Relaxed crystal structures

LaN (Imm2), relaxed in r2SCANh:
{"group": "Imm2", "cell": {"a": 3.799, "b": 5.193, "c": 3.797}, "sites": [["La", "2a", 0, 0, 0], ["N", "2b", 0, 0.5, 0.0754]]}

AcP (P63/mmc), relaxed in r2SCAN:
{"group": "P6_3/mmc", "cell": {"a": 4.417, "c": 15.027}, "sites": [["Ac", "4f", "1/3", "2/3", 0.1227], ["P", "2a", 0, 0, 0], ["P", "2d", "1/3", "2/3", 0.75]]}

AcP (P63/mmc), relaxed in r2SCAN:
{"group": "P6_3/mmc", "cell": {"a": 4.447, "c": 44.212}, "sites": [["P", "2a", 0, 0, 0], ["Ac", "4f", "1/3", "2/3", 0.0413], ["P", "4f", "2/3", "1/3", 0.0827], ["Ac", "4e", 0, 0, 0.124], ["P", "4f", "1/3", "2/3", 0.1654], ["Ac", "4f", "2/3", "1/3", 0.2069], ["P", "2b", 0, 0, 0.25]]}

LaP (P63/mmc), relaxed in r2SCAN:
{"group": "P6_3/mmc", "cell": {"a": 4.258, "c": 14.469}, "sites": [["La", "4f", "1/3", "2/3", 0.1224], ["P", "2a", 0, 0, 0], ["P", "2d", "1/3", "2/3", 0.75]]}

LaP (P63/mmc), relaxed in r2SCAN:
{"group": "P6_3/mmc", "cell": {"a": 4.281, "c": 42.53}, "sites": [["P", "2a", 0, 0, 0], ["La", "4f", "1/3", "2/3", 0.0413], ["P", "4f", "2/3", "1/3", 0.0826], ["La", "4e", 0, 0, 0.1239], ["P", "4f", "1/3", "2/3", 0.1653], ["La", "4f", "2/3", "1/3", 0.2067], ["P", "2b", 0, 0, 0.25]]}

LaP (P63/mmc), relaxed in HSEsol:
{"group": "P6_3/mmc", "cell": {"a": 4.237, "c": 42.024}, "sites": [["P", "2a", 0, 0, 0], ["La", "4f", "1/3", "2/3", 0.0413], ["P", "4f", "2/3", "1/3", 0.0826], ["La", "4e", 0, 0, 0.1238], ["P", "4f", "1/3", "2/3", 0.1652], ["La", "4f", "2/3", "1/3", 0.2066], ["P", "2b", 0, 0, 0.25]]}

LaP (Pm-3m), relaxed in r2SCAN:
{"group": "Pm-3m", "cell": {"a": 3.65}, "sites": [["La", "1a", 0, 0, 0], ["P", "1b", 0.5, 0.5, 0.5]]}

LaP (P63/mmc), relaxed in r2SCAN:
{"group": "P6_3/mmc", "cell": {"a": 4.285, "c": 56.547}, "sites": [["P", "2a", 0, 0, 0], ["La", "4f", "1/3", "2/3", 0.031], ["P", "4f", "2/3", "1/3", 0.0621], ["La", "4e", 0, 0, 0.0931], ["P", "4f", "1/3", "2/3", 0.1242], ["La", "4f", "2/3", "1/3", 0.1552], ["P", "4e", 0, 0, 0.1863], ["La", "4f", "1/3", "2/3", 0.2174], ["P", "2d", "1/3", "2/3", 0.75]]}
